Relaxed structures: Im-3m Mo(110) on Im-3m Ta(110)

9 cells of Mo(110) on 8 of Ta(110), with [1-11] along [1-12]; the film is strained by −1.4% and −1.4% in the plane and +0.9% along its normal. The learned potential PET-MAD placed the film on the substrate, for up to three pairs of terminations. DFT then relaxed up to 6 Å on each side of the interface, with the rest of the substrate held and the rest of the film rigid, and the same atoms of each slab alone.

The interface (Mo54Ta40), relaxed in r2SCAN+rVV10:
94
Lattice="0 8.0687 0 -7.6072 -2.6896 0 0 0 35.84" pbc="T T F"
Ta -5.705 -0.003 6.56
Ta -2.852 -0.003 6.56
Ta -6.656 2.687 6.56
Ta -3.803 2.687 6.56
Ta -0.95 2.687 6.56
Ta -4.754 5.377 6.56
Ta -1.901 5.377 6.56
Ta 0.001 8.066 6.56
Ta -6.656 -1.346 8.765
Ta -4.754 1.344 8.765
Ta -1.901 1.344 8.765
Ta -5.705 4.034 8.765
Ta -2.852 4.034 8.765
Ta 0 4.034 8.765
Ta -3.803 6.723 8.765
Ta -0.951 6.723 8.765
Ta -5.705 0 11.13
Ta -2.853 0 11.13
Ta 0 0 11.13
Ta -6.656 2.69 11.13
Ta -3.804 2.69 11.13
Ta -0.951 2.69 11.13
Ta -4.755 5.379 11.13
Ta -1.902 5.379 11.13
Ta -6.671 -1.353 13.411
Ta -4.752 1.297 13.423
Ta -7.591 1.352 13.411
Ta -1.904 1.392 13.423
Ta -5.695 4.004 13.438
Ta -2.831 4.069 13.423
Ta -3.824 6.688 13.423
Ta -0.961 6.753 13.438
Ta -5.76 -0.187 15.792
Ta -2.966 0.019 15.752
Ta -0.139 0.057 15.769
Ta -6.515 2.629 15.769
Ta -3.689 2.668 15.752
Ta -0.895 2.874 15.792
Ta -4.85 5.179 15.791
Ta -1.804 5.577 15.792
Mo -7.044 -1.337 18.14
Mo -4.611 0.589 18.125
Mo -7.221 1.333 18.139
Mo -2.046 2.096 18.126
Mo -7.133 4.032 18.14
Mo -1.97 -0.508 18.198
Mo -4.688 3.193 18.198
Mo -2.15 4.775 18.202
Mo -4.508 5.979 18.203
Mo -5.877 -0.432 20.4
Mo -0.78 0.433 20.41
Mo -3.329 1.343 20.389
Mo -5.878 2.253 20.409
Mo -0.781 3.117 20.4
Mo -3.325 4.021 20.413
Mo -5.86 4.94 20.437
Mo -0.798 5.813 20.437
Mo -3.333 6.733 20.413
Mo -2.06 -0.446 22.649
Mo -4.601 0.451 22.644
Mo -2.057 2.235 22.643
Mo -4.598 3.132 22.649
Mo -2.06 4.927 22.644
Mo -4.598 5.827 22.645
Mo -7.133 -1.344 22.653
Mo -7.132 1.339 22.653
Mo -7.132 4.032 22.652
Mo -5.864 -0.451 24.896
Mo -0.793 0.446 24.896
Mo -3.329 1.342 24.896
Mo -5.864 2.239 24.896
Mo -0.793 3.135 24.896
Mo -3.329 4.032 24.896
Mo -5.864 4.928 24.896
Mo -0.793 5.825 24.896
Mo -3.329 6.721 24.896
Mo -7.131 -1.346 27.14
Mo -2.059 -0.45 27.14
Mo -4.595 0.447 27.14
Mo -7.131 1.343 27.14
Mo -2.059 2.24 27.14
Mo -4.595 3.136 27.14
Mo -7.131 4.033 27.14
Mo -2.059 4.929 27.14
Mo -4.595 5.826 27.14
Mo -5.864 -0.452 29.303
Mo -0.793 0.445 29.303
Mo -3.328 1.341 29.303
Mo -5.864 2.238 29.303
Mo -0.793 3.134 29.303
Mo -3.328 4.031 29.303
Mo -5.864 4.927 29.303
Mo -0.793 5.824 29.303
Mo -3.328 6.72 29.303

The strained slab of Im-3m Mo(110) alone (Mo54), relaxed in r2SCAN+rVV10:
54
Lattice="0 8.0687 0 -7.6072 -2.6896 0 0 0 25.6" pbc="T T F"
Mo -7.134 -1.35 7.255
Mo -2.062 -0.453 7.255
Mo -4.598 0.443 7.255
Mo -7.133 1.34 7.255
Mo -2.062 2.236 7.255
Mo -4.597 3.133 7.255
Mo -7.133 4.029 7.255
Mo -2.062 4.926 7.255
Mo -4.598 5.822 7.255
Mo -5.866 -0.453 9.417
Mo -0.794 0.443 9.417
Mo -3.33 1.34 9.417
Mo -5.866 2.236 9.417
Mo -0.794 3.133 9.417
Mo -3.33 4.029 9.417
Mo -5.866 4.926 9.417
Mo -0.794 5.822 9.417
Mo -3.33 6.719 9.417
Mo -7.133 -1.35 11.664
Mo -2.062 -0.453 11.663
Mo -4.598 0.444 11.664
Mo -7.133 1.34 11.664
Mo -2.062 2.236 11.664
Mo -4.598 3.133 11.664
Mo -7.133 4.03 11.664
Mo -2.062 4.926 11.663
Mo -4.598 5.823 11.663
Mo -5.866 -0.453 13.918
Mo -0.794 0.443 13.918
Mo -3.33 1.34 13.918
Mo -5.866 2.236 13.918
Mo -0.794 3.133 13.918
Mo -3.33 4.029 13.918
Mo -5.866 4.926 13.918
Mo -0.794 5.822 13.918
Mo -3.33 6.719 13.918
Mo -7.132 -1.349 16.162
Mo -2.061 -0.452 16.162
Mo -4.596 0.444 16.162
Mo -7.132 1.341 16.162
Mo -2.061 2.237 16.162
Mo -4.596 3.134 16.162
Mo -7.132 4.03 16.162
Mo -2.061 4.927 16.162
Mo -4.596 5.823 16.162
Mo -5.865 -0.454 18.324
Mo -0.794 0.442 18.324
Mo -3.329 1.339 18.324
Mo -5.865 2.235 18.324
Mo -0.794 3.132 18.324
Mo -3.329 4.029 18.324
Mo -5.865 4.925 18.324
Mo -0.794 5.822 18.324
Mo -3.329 6.718 18.324
